Relaxed structures from a DFT study of these cases:
- a Ga dangling bond (backed by two As and one O) with added F near the interface of Al2O3 on cation-terminated In0.5Ga0.5As(001)
- a Ga dangling bond (backed by two As and one O) near the interface of Al2O3 on cation-terminated In0.5Ga0.5As(001)

They can include metastable forms and reference structures, such as a clean host or a free molecule. Learned potentials proposed many of the starting structures, and made any amorphous part.

A periodic cell (Al58As48FGa28H2In28O98, charge +1), relaxed in r2SCAN:
263
Lattice="11.849 0 0 0 11.7451 0 0.4268 0.5867 31.418" pbc="T T T"
In 0.458 0.122 0.039
In 6.533 5.633 0.002
Ga 9.087 3.138 0.082
O 7.868 10.606 0.124
Ga 2.648 3.306 0.223
In 11.432 6.618 0.262
In 6.137 0.1 0.429
Ga 2.913 9.198 0.848
Ga 8.977 9.292 0.832
As 4.383 4.749 1.495
As 10.22 4.734 1.634
As 7.652 1.826 1.664
As 7.538 7.479 1.734
As 1.678 1.667 1.819
As 1.545 7.498 1.813
As 10.544 10.799 1.88
As 4.423 10.683 1.979
In 11.842 3.211 3.037
In 5.917 3.287 3.061
Ga 3.106 6.107 3.136
Ga 9.018 0.375 3.227
Ga 8.871 6.083 3.242
In 6.021 9.027 3.221
In 0.081 9.136 3.303
Ga 3.014 0.37 3.395
As 1.596 4.678 4.514
As 4.328 7.669 4.648
As 7.629 10.571 4.638
As 4.456 1.841 4.728
As 10.312 1.855 4.71
As 7.517 4.625 4.709
As 10.287 7.595 4.662
As 1.69 10.565 4.788
Ga 2.869 3.232 6.007
In 11.926 6.144 6.089
In 6.023 6.28 6.06
Ga 8.967 9.093 6.126
In 6.027 0.279 6.152
In 11.9 0.33 6.157
Ga 8.951 3.244 6.202
Ga 3.047 9.106 6.207
As 4.081 4.976 7.328
As 7.739 1.614 7.649
As 1.689 1.774 7.628
As 10.361 4.688 7.627
As 1.709 7.559 7.615
As 7.61 7.644 7.633
As 10.391 10.493 7.609
As 4.447 10.551 7.642
F 5.293 3.642 7.851
Ga 9.081 0.171 9.13
Ga 3.075 0.28 9.071
In 11.93 3.203 9.123
Ga 9.022 6.173 9.064
In 11.965 9.043 9.106
In 6.024 9.092 9.136
Ga 3.005 6.166 9.224
In 6.432 2.84 9.505
As 1.691 10.565 10.544
As 4.402 1.712 10.628
As 10.371 1.709 10.606
As 1.657 4.679 10.618
As 7.715 4.758 10.64
As 4.449 7.589 10.608
As 10.364 7.589 10.593
As 7.639 10.532 10.604
Ga 3.016 9.055 11.995
In 11.965 0.246 12.1
In 6.061 0.262 12.105
Ga 3.053 3.242 12.059
Ga 9.061 3.239 12.084
In 6.051 6.152 12.137
In 11.946 6.152 12.135
Ga 8.983 9.038 12.057
As 4.404 10.481 13.409
As 1.675 1.816 13.511
As 7.65 1.82 13.513
As 4.432 4.658 13.533
As 10.335 10.484 13.516
As 10.402 4.644 13.612
As 7.679 7.591 13.607
As 1.681 7.662 13.573
Ga 3.093 0.277 14.777
Ga 9.013 0.294 14.909
In 6.013 9.13 14.945
Ga 3.065 6.138 14.964
In 5.994 3.194 15.052
Ga 9.036 6.073 15.107
In 11.819 9 15.103
In 11.965 3.208 15.162
As 1.624 10.713 16.224
As 7.476 10.784 16.321
As 4.513 1.473 16.355
As 4.511 7.564 16.413
As 10.386 1.572 16.52
As 1.79 4.727 16.514
As 7.666 4.551 16.555
As 10.393 7.447 16.712
Ga 2.915 9.068 17.427
Ga 8.772 9.132 17.515
Ga 3.085 2.919 17.643
In 6.438 6.452 17.819
In 0.448 0.481 18.049
Ga 8.9 2.821 18.026
O 1.531 8.025 18.154
In 6.096 0.406 18.311
In 0.517 6.204 18.336
O 7.387 8.184 18.396
O 1.629 2.139 18.587
O 7.867 1.505 18.934
O 4.355 3.348 18.945
H 9.675 3.714 19.028
O 2.823 10.043 19.096
O 8.759 10.19 19.128
O 3.375 6.036 19.513
O 4.339 0.719 19.601
Al 1.362 9.006 19.595
O 5.742 10.275 19.672
O 0.746 4.636 19.775
Al 4.589 4.855 19.793
O 6.08 5.847 19.8
Al 7.236 9.319 19.769
O 11.507 9.348 19.829
O 11.685 11.773 19.974
Al 1.169 2.966 20.078
Al 10.208 10.661 20.138
Al 4.053 10.806 20.155
O 11.814 6.972 20.474
Al 4.394 2.261 20.583
Al 8.036 1.488 20.758
O 11.482 2.515 20.816
O 6.295 2.214 20.898
O 2.283 8.335 20.949
Al 3.117 6.829 21
O 9.598 0.506 21.121
O 2.621 2.943 21.089
O 7.214 8.229 21.199
Al 0.483 5.526 21.261
Al 11.024 8.354 21.338
O 4.775 4.037 21.377
Al 6.22 6.731 21.37
O 9.61 9.557 21.417
O 8.586 3.112 21.501
Al 11.444 0.866 21.651
O 3.216 10.629 21.804
Al 10.315 3.299 21.942
Al 6.729 3.702 21.911
O 7.364 11.933 21.919
O 2.148 5.675 21.999
O 4.571 6.943 21.988
O 4.326 1.208 22.173
O 10.981 4.92 22.237
O 1.273 0.934 22.389
Al 3.091 4.088 22.44
O 6.949 5.451 22.361
O 9.915 7.402 22.467
Al 8.515 8.566 22.499
O 0.358 9.066 22.52
Al 2.177 9.26 22.472
Al 6.006 1.097 22.611
Al 8.998 11.501 22.812
Al 2.895 12.114 22.823
O 10.88 11.454 23.041
O 11.032 2.318 23.24
O 6.538 2.707 23.36
Al 10.297 6.041 23.491
O 1.624 3.756 23.606
O 2.9 8.108 23.636
O 4.179 4.757 23.699
O 8.567 9.974 23.674
Al 1.069 2.067 23.796
Al 3.823 6.566 23.805
O 7.62 7.696 23.83
Al 11.825 10.232 23.82
O 8.848 1.18 23.95
Al 7.29 5.997 24.048
O 1.811 10.342 24.07
O 8.969 5.183 24.238
O 6.183 0.468 24.375
O 2.818 1.297 24.359
O 11.774 6.37 24.437
Al 7.342 1.787 24.608
Al 1.202 5.115 24.728
O 5.301 6.811 24.734
Al 10.332 1.677 24.891
Al 8.188 8.944 25.097
Al 2.419 8.989 25.099
O 12.11 1.457 25.233
Al 5.058 4.655 25.242
O 11.036 9.557 25.236
O 6.819 4.789 25.252
O 2.649 5.947 25.254
O 6.366 9.547 25.39
O 9.485 7.567 25.552
Al 8.554 4.142 25.704
Al 11.419 7.774 25.702
O 10.252 3.356 25.774
Al 6.086 11.227 25.847
Al 3.709 1.467 25.883
Al 5.409 8.161 25.891
O 4.645 3.029 25.967
O 7.841 2.525 26.078
O 1.261 8.317 26.214
O 3.744 8.76 26.22
O 9.763 0.497 26.266
O 1.05 4.308 26.309
O 4.583 11.805 26.54
O 8.601 9.7 26.698
Al 10.296 10.506 26.695
Al 0.752 1.051 26.842
O 4.547 5.362 26.907
Al 2.635 5.109 27.019
O 11.153 6.568 27.047
O 2.407 1.495 27.123
Al 11.431 3.667 27.082
Al 9.389 6.649 27.052
O 6.58 7.475 27.084
O 12.107 11.177 27.062
O 6.955 12.05 27.199
O 8.745 5.034 27.254
Al 8.47 1.267 27.357
Al 2.61 8.097 27.597
Al 4.872 3.665 27.735
O 11.562 2.074 27.871
O 1.931 6.453 27.986
Al 7.637 8.832 28.032
Al 5.609 6.333 28.126
O 3.118 3.814 28.213
O 10.826 9.451 28.21
Al 5.42 12.106 28.343
Al 12.119 6.207 28.443
O 4.173 7.563 28.413
O 6.067 9.715 28.447
O 4.926 2.094 28.47
O 8.835 2.653 28.546
O 6.285 4.611 28.473
O 8.87 7.458 28.465
Al 12.212 10.42 28.62
Al 8.028 4.209 28.709
O 11.751 4.498 28.683
O 1.961 9.525 28.689
Al 3.092 1.958 28.754
O 9.234 12.034 28.807
O 3.717 11.906 29.144
Al 10.535 1.428 29.212
Al 5.198 8.57 29.431
Al 9.996 8.472 29.455
O 8.438 9.49 29.529
O 6.19 7.117 29.745
O 11.435 7.181 29.677
O 11.738 11.782 29.715
Al 3.026 10.477 29.753
Al 8.069 11.15 29.776
O 6.522 12.034 29.82
O 1.731 2.142 29.921
Al 0.634 3.539 30.01
O 8.321 4.744 30.427
O 10.888 2.681 30.571
O 4.183 9.39 30.586
H 4.137 3.257 30.691
O 1.475 4.653 31.073
O 10.466 8.822 31.177
O 2.131 10.788 31.237

A periodic cell (Al58As48FGa28H2In28O98, charge +1), relaxed in HSE06:
263
Lattice="11.849 0 0 0 11.7451 0 0.4268 0.5867 31.418" pbc="T T T"
In 0.483 0.12 0.041
In 6.514 5.635 0.007
Ga 9.088 3.139 0.076
O 7.862 10.589 0.108
Ga 2.647 3.331 0.2
In 11.428 6.607 0.259
In 6.143 0.061 0.441
Ga 2.922 9.183 0.832
Ga 8.968 9.278 0.813
As 4.378 4.753 1.495
As 7.642 1.818 1.648
As 10.255 4.721 1.648
As 7.525 7.476 1.725
As 1.678 1.699 1.799
As 1.542 7.491 1.815
As 10.545 10.792 1.849
As 4.436 10.644 1.997
In 5.909 3.277 3.04
In 0.046 3.235 3.097
Ga 9.027 0.378 3.199
Ga 3.11 6.107 3.161
Ga 8.88 6.091 3.215
In 6.01 8.975 3.261
In 0.08 9.145 3.282
Ga 3.019 0.392 3.352
As 1.689 4.654 4.611
As 7.487 4.651 4.648
As 10.291 7.606 4.639
As 7.633 10.561 4.609
As 4.468 1.824 4.71
As 10.316 1.855 4.696
As 4.346 7.613 4.713
As 1.68 10.61 4.737
In 6.045 0.27 6.114
In 11.906 0.346 6.147
Ga 3.037 3.247 6.136
Ga 8.875 3.239 6.111
In 0.091 6.159 6.05
Ga 8.959 9.099 6.106
Ga 3.049 9.167 6.14
In 5.972 6.149 6.152
As 10.258 4.736 7.509
As 1.618 7.727 7.519
As 1.69 1.782 7.645
As 7.58 1.76 7.635
As 4.376 4.695 7.648
As 7.573 7.651 7.595
As 4.432 10.585 7.624
As 10.309 10.586 7.587
In 11.762 3.188 8.942
Ga 3.045 6.333 8.918
Ga 8.95 6.181 9.036
Ga 3.046 0.274 9.101
Ga 8.963 0.285 9.079
In 5.998 3.238 9.116
In 5.992 9.094 9.099
In 11.891 9.135 9.063
As 1.261 5.125 10.155
As 7.634 4.706 10.542
As 10.334 7.615 10.534
As 1.665 10.549 10.546
As 4.53 1.637 10.583
As 10.348 1.727 10.579
As 4.413 7.579 10.562
As 7.647 10.511 10.553
F 2.475 3.935 10.944
Ga 8.989 3.232 12.01
Ga 3.02 9.049 11.975
Ga 8.973 9.042 12.033
In 6.141 0.225 12.071
In 11.951 0.248 12.06
In 6.06 6.142 12.053
In 11.851 6.253 12.185
Ga 3.383 2.878 12.338
As 4.418 10.49 13.382
As 7.658 1.807 13.513
As 10.341 10.482 13.496
As 1.648 1.746 13.574
As 10.366 4.623 13.565
As 4.505 4.658 13.566
As 1.703 7.65 13.578
As 7.66 7.58 13.572
Ga 3.098 11.958 14.827
Ga 9.02 0.281 14.906
In 6.013 9.128 14.917
Ga 3.065 6.101 14.981
In 6.047 3.184 15.089
Ga 9.033 6.071 15.082
In 11.828 9.005 15.086
In 11.949 3.235 15.153
As 1.621 10.675 16.269
As 7.474 10.767 16.316
As 4.532 1.465 16.361
As 4.531 7.547 16.394
As 10.396 1.578 16.505
As 1.778 4.71 16.529
As 7.699 4.555 16.575
As 10.404 7.443 16.683
Ga 2.93 9.023 17.445
Ga 8.777 9.115 17.51
Ga 3.094 2.901 17.66
In 6.443 6.443 17.828
In 0.438 0.495 18.046
Ga 8.912 2.804 18.041
O 1.543 7.995 18.176
In 6.111 0.391 18.315
In 0.5 6.199 18.344
O 7.396 8.17 18.395
O 1.634 2.129 18.596
O 7.87 1.492 18.941
O 4.362 3.336 18.956
H 9.695 3.692 19.044
O 2.863 10.004 19.104
O 8.782 10.165 19.121
O 3.396 6.021 19.524
O 4.363 0.705 19.604
Al 1.386 8.989 19.607
O 5.772 10.273 19.674
O 0.748 4.627 19.774
Al 4.6 4.838 19.81
O 6.089 5.832 19.799
Al 7.257 9.303 19.769
O 11.54 9.345 19.849
O 11.675 11.772 19.954
Al 1.182 2.961 20.088
Al 10.223 10.644 20.142
Al 4.078 10.794 20.16
O 11.812 6.955 20.467
Al 4.412 2.248 20.594
Al 8.046 1.478 20.768
O 11.496 2.505 20.823
O 6.309 2.208 20.904
Al 3.129 6.811 21.009
O 2.296 8.316 20.959
O 9.605 0.489 21.122
O 2.636 2.935 21.095
O 7.225 8.21 21.194
Al 0.487 5.515 21.262
Al 11.041 8.341 21.342
O 4.788 4.02 21.388
Al 6.232 6.714 21.37
O 9.62 9.529 21.403
O 8.603 3.099 21.502
Al 11.453 0.854 21.648
O 3.227 10.62 21.8
Al 10.329 3.286 21.947
Al 6.745 3.687 21.919
O 7.38 11.931 21.929
O 2.152 5.661 21.997
O 4.585 6.928 21.988
O 4.344 1.188 22.176
O 10.99 4.909 22.241
O 1.285 0.926 22.387
Al 3.1 4.084 22.445
O 6.965 5.437 22.358
O 9.931 7.389 22.467
Al 8.53 8.549 22.494
O 0.374 9.046 22.525
Al 2.191 9.251 22.473
Al 6.022 1.087 22.623
Al 9.015 11.493 22.813
Al 2.906 12.105 22.823
O 10.899 11.432 23.02
O 11.044 2.306 23.242
O 6.561 2.691 23.362
Al 10.31 6.035 23.498
O 1.637 3.748 23.608
O 2.919 8.1 23.63
O 4.189 4.758 23.698
O 8.585 9.959 23.659
Al 1.079 2.059 23.792
Al 3.839 6.562 23.808
O 7.632 7.688 23.827
Al 11.842 10.22 23.813
O 8.876 1.163 23.954
Al 7.31 5.988 24.044
O 1.827 10.331 24.058
O 8.981 5.18 24.241
O 6.209 0.46 24.384
O 2.83 1.288 24.358
O 11.787 6.363 24.437
Al 7.372 1.772 24.604
Al 1.216 5.112 24.724
O 5.31 6.811 24.739
Al 10.343 1.684 24.906
Al 8.204 8.941 25.091
Al 2.434 8.979 25.089
O 12.12 1.464 25.234
Al 5.067 4.667 25.244
O 6.828 4.787 25.244
O 2.662 5.943 25.248
O 11.056 9.557 25.234
O 6.384 9.55 25.395
O 9.503 7.566 25.541
Al 8.564 4.145 25.711
Al 11.434 7.774 25.698
O 10.265 3.363 25.777
Al 3.721 1.477 25.884
Al 5.425 8.164 25.893
Al 6.109 11.229 25.863
O 4.647 3.042 25.966
O 7.865 2.523 26.063
O 1.277 8.317 26.204
O 3.757 8.767 26.207
O 9.779 0.505 26.28
O 1.06 4.316 26.306
O 4.608 11.826 26.544
O 8.624 9.701 26.683
Al 10.315 10.51 26.691
Al 0.764 1.06 26.84
O 4.556 5.371 26.904
Al 2.644 5.117 27.013
O 11.165 6.58 27.046
Al 9.402 6.658 27.046
O 2.418 1.499 27.119
Al 11.445 3.674 27.081
O 6.597 7.478 27.081
O 12.121 11.186 27.054
O 6.975 12.061 27.211
O 8.748 5.05 27.251
Al 8.487 1.287 27.368
Al 2.626 8.105 27.586
Al 4.874 3.68 27.73
O 11.576 2.082 27.87
O 1.945 6.464 27.977
Al 7.66 8.839 28.023
Al 5.62 6.342 28.121
O 3.123 3.824 28.202
O 10.848 9.464 28.205
Al 5.432 12.139 28.346
Al 12.135 6.215 28.438
O 4.189 7.575 28.394
O 6.097 9.71 28.445
O 4.93 2.116 28.472
O 8.813 2.678 28.533
O 6.286 4.626 28.468
O 8.889 7.47 28.457
Al 12.236 10.427 28.607
Al 3.099 1.974 28.748
Al 8.026 4.228 28.712
O 11.761 4.507 28.673
O 1.983 9.541 28.673
O 9.247 12.066 28.825
O 3.732 11.921 29.136
Al 10.577 1.416 29.219
Al 10.016 8.481 29.444
Al 5.214 8.572 29.417
O 8.468 9.51 29.504
O 6.188 7.114 29.746
O 11.464 7.194 29.671
Al 3.047 10.489 29.741
O 11.771 11.784 29.709
Al 8.07 11.161 29.76
O 6.524 12.044 29.825
O 1.737 2.15 29.913
Al 0.637 3.543 30.001
O 8.316 4.755 30.435
O 10.891 2.69 30.556
O 4.193 9.391 30.568
H 4.141 3.285 30.667
O 1.474 4.666 31.048
O 10.457 8.796 31.174
O 2.158 10.797 31.226

A periodic cell (Al58As48FGa28H2In28O98, charge +1), relaxed in HSE06:
263
Lattice="11.849 0 0 0 11.7451 0 0.4268 0.5867 31.418" pbc="T T T"
In 0.478 0.114 0.042
In 6.51 5.633 0.007
Ga 9.073 3.135 0.063
O 7.85 10.587 0.113
Ga 2.641 3.297 0.214
In 11.415 6.616 0.26
In 6.14 0.082 0.433
Ga 2.917 9.188 0.827
Ga 8.96 9.278 0.819
As 4.387 4.731 1.501
As 10.22 4.723 1.626
As 7.647 1.816 1.66
As 7.525 7.466 1.74
As 1.672 1.666 1.82
As 1.536 7.497 1.804
As 10.542 10.784 1.865
As 4.428 10.664 1.979
In 11.837 3.207 3.038
In 5.923 3.274 3.062
Ga 3.101 6.102 3.128
Ga 9.019 0.366 3.218
Ga 8.875 6.076 3.236
In 6.016 9.014 3.231
In 0.079 9.132 3.298
Ga 3.016 0.36 3.387
As 1.589 4.677 4.511
As 7.625 10.564 4.636
As 4.461 1.829 4.723
As 10.317 1.844 4.708
As 7.519 4.617 4.703
As 10.291 7.59 4.658
As 4.326 7.654 4.654
As 1.684 10.561 4.782
Ga 2.867 3.221 5.995
In 6.028 0.27 6.15
In 11.925 6.142 6.089
In 6.031 6.268 6.055
Ga 8.967 9.088 6.124
In 11.903 0.324 6.156
Ga 8.955 3.237 6.2
Ga 3.042 9.102 6.205
As 4.081 4.973 7.314
As 7.728 1.615 7.647
As 1.688 1.768 7.627
As 10.367 4.682 7.625
As 1.685 7.575 7.614
As 7.607 7.636 7.631
As 4.451 10.545 7.64
As 10.388 10.496 7.607
F 5.221 3.656 7.941
Ga 9.076 0.171 9.127
Ga 3.079 0.275 9.072
In 11.933 3.199 9.12
Ga 9.023 6.165 9.064
In 6.025 9.086 9.132
In 11.955 9.053 9.108
Ga 2.991 6.179 9.201
In 6.444 2.823 9.526
As 1.69 10.56 10.546
As 4.415 1.69 10.642
As 10.379 1.705 10.604
As 1.663 4.673 10.607
As 7.721 4.748 10.648
As 4.453 7.581 10.599
As 10.37 7.584 10.591
As 7.637 10.525 10.602
Ga 3.021 9.048 11.993
In 6.066 0.243 12.115
In 11.97 0.244 12.099
Ga 3.061 3.234 12.056
Ga 9.07 3.23 12.09
In 6.052 6.147 12.131
In 11.955 6.147 12.124
Ga 8.985 9.031 12.056
As 4.408 10.473 13.418
As 1.677 1.81 13.513
As 7.65 1.81 13.515
As 4.439 4.654 13.53
As 10.342 10.483 13.513
As 10.414 4.646 13.606
As 7.676 7.585 13.605
As 1.682 7.655 13.571
Ga 3.097 12.017 14.79
Ga 9.017 0.287 14.914
In 6.018 9.124 14.946
In 5.998 3.191 15.046
Ga 3.07 6.131 14.965
Ga 9.042 6.069 15.103
In 11.827 9.004 15.095
In 11.972 3.212 15.153
As 1.619 10.711 16.239
As 7.479 10.771 16.328
As 4.527 1.475 16.361
As 4.519 7.559 16.411
As 10.389 1.586 16.512
As 7.663 4.551 16.55
As 1.791 4.719 16.517
As 10.409 7.445 16.7
Ga 2.919 9.06 17.434
Ga 8.78 9.115 17.518
Ga 3.091 2.916 17.657
In 6.439 6.447 17.824
In 0.437 0.5 18.042
Ga 8.891 2.818 18.028
O 1.539 8.017 18.166
In 6.107 0.397 18.311
In 0.523 6.202 18.334
O 7.393 8.171 18.397
O 1.632 2.137 18.594
O 7.863 1.5 18.94
O 4.358 3.345 18.958
H 9.664 3.718 19.031
O 2.846 10.027 19.101
O 8.775 10.168 19.128
O 3.385 6.028 19.526
O 4.363 0.714 19.605
Al 1.379 8.998 19.604
O 5.76 10.274 19.673
O 0.745 4.634 19.774
Al 4.593 4.848 19.809
O 6.082 5.841 19.799
Al 7.247 9.307 19.767
O 11.532 9.351 19.848
O 11.673 11.777 19.954
Al 1.179 2.968 20.085
Al 10.218 10.65 20.142
Al 4.07 10.803 20.157
O 11.822 6.968 20.47
Al 4.408 2.258 20.591
Al 8.044 1.486 20.764
O 11.494 2.511 20.822
O 6.306 2.216 20.906
Al 3.124 6.822 21.009
O 2.298 8.331 20.955
O 9.603 0.497 21.121
O 2.631 2.943 21.095
O 7.222 8.218 21.196
Al 0.487 5.523 21.259
Al 11.04 8.349 21.341
O 4.784 4.03 21.388
Al 6.228 6.722 21.368
O 9.621 9.541 21.411
O 8.6 3.106 21.501
Al 11.451 0.858 21.641
O 3.224 10.631 21.802
Al 10.327 3.293 21.944
Al 6.742 3.695 21.916
O 7.378 11.94 21.928
O 2.15 5.671 22
O 4.581 6.935 21.988
O 4.341 1.202 22.176
O 10.989 4.916 22.238
O 1.28 0.934 22.387
Al 3.097 4.091 22.444
O 6.963 5.445 22.357
O 9.927 7.395 22.466
Al 8.527 8.557 22.494
O 0.372 9.054 22.524
Al 2.189 9.261 22.472
Al 6.02 1.098 22.617
Al 9.013 11.498 22.81
Al 2.903 12.118 22.819
O 10.896 11.442 23.023
O 11.04 2.319 23.246
O 6.56 2.7 23.361
Al 10.308 6.04 23.492
O 1.633 3.754 23.609
O 2.914 8.107 23.629
O 4.184 4.766 23.699
O 8.579 9.966 23.662
Al 1.071 2.067 23.79
Al 3.833 6.569 23.804
O 7.628 7.694 23.828
Al 11.838 10.227 23.812
O 8.873 1.167 23.956
Al 7.311 5.993 24.041
O 1.821 10.336 24.062
O 8.98 5.185 24.241
O 6.204 0.468 24.381
O 2.825 1.295 24.357
O 11.781 6.368 24.438
Al 7.369 1.779 24.601
Al 1.211 5.117 24.724
O 5.301 6.815 24.742
Al 10.339 1.69 24.904
Al 8.199 8.947 25.09
Al 2.428 8.984 25.088
O 12.116 1.47 25.235
Al 5.063 4.679 25.243
O 6.825 4.796 25.244
O 11.051 9.563 25.234
O 2.656 5.949 25.25
O 6.378 9.556 25.397
O 9.498 7.573 25.544
Al 8.56 4.149 25.71
Al 11.428 7.778 25.698
O 10.26 3.368 25.782
Al 3.717 1.484 25.881
Al 5.418 8.169 25.892
Al 6.104 11.237 25.859
O 4.641 3.052 25.966
O 7.859 2.528 26.062
O 1.271 8.32 26.205
O 3.751 8.772 26.209
O 9.776 0.511 26.282
O 1.054 4.322 26.308
O 4.605 11.834 26.543
O 8.619 9.707 26.684
Al 10.31 10.515 26.689
Al 0.761 1.064 26.839
O 4.548 5.377 26.907
Al 2.638 5.122 27.013
O 11.158 6.582 27.047
Al 9.396 6.662 27.046
O 2.415 1.504 27.119
Al 11.441 3.678 27.084
O 6.589 7.485 27.084
O 12.117 11.192 27.056
O 6.97 12.065 27.21
O 8.741 5.054 27.251
Al 8.482 1.292 27.367
Al 2.62 8.108 27.585
Al 4.867 3.686 27.728
O 11.575 2.086 27.874
O 1.94 6.468 27.98
Al 7.655 8.845 28.022
Al 5.612 6.347 28.122
O 3.116 3.829 28.206
O 10.844 9.467 28.204
Al 5.429 12.145 28.342
Al 12.129 6.219 28.438
O 4.184 7.58 28.397
O 4.926 2.122 28.472
O 8.804 2.681 28.533
O 6.277 4.631 28.467
O 8.882 7.473 28.458
O 6.095 9.717 28.452
Al 12.232 10.429 28.606
Al 3.096 1.976 28.748
Al 8.016 4.231 28.706
O 11.761 4.51 28.679
O 1.979 9.544 28.672
O 9.241 12.07 28.828
O 3.731 11.925 29.134
Al 10.574 1.414 29.218
Al 10.01 8.485 29.443
Al 5.211 8.576 29.418
O 8.464 9.513 29.505
O 11.458 7.197 29.672
Al 3.045 10.492 29.735
O 11.764 11.783 29.713
O 6.18 7.116 29.751
Al 8.063 11.162 29.762
O 6.522 12.054 29.823
O 1.734 2.146 29.917
Al 0.634 3.54 30.004
O 8.3 4.752 30.431
O 10.884 2.687 30.557
O 4.191 9.396 30.568
H 4.14 3.254 30.685
O 1.473 4.644 31.072
O 10.449 8.801 31.175
O 2.152 10.796 31.22
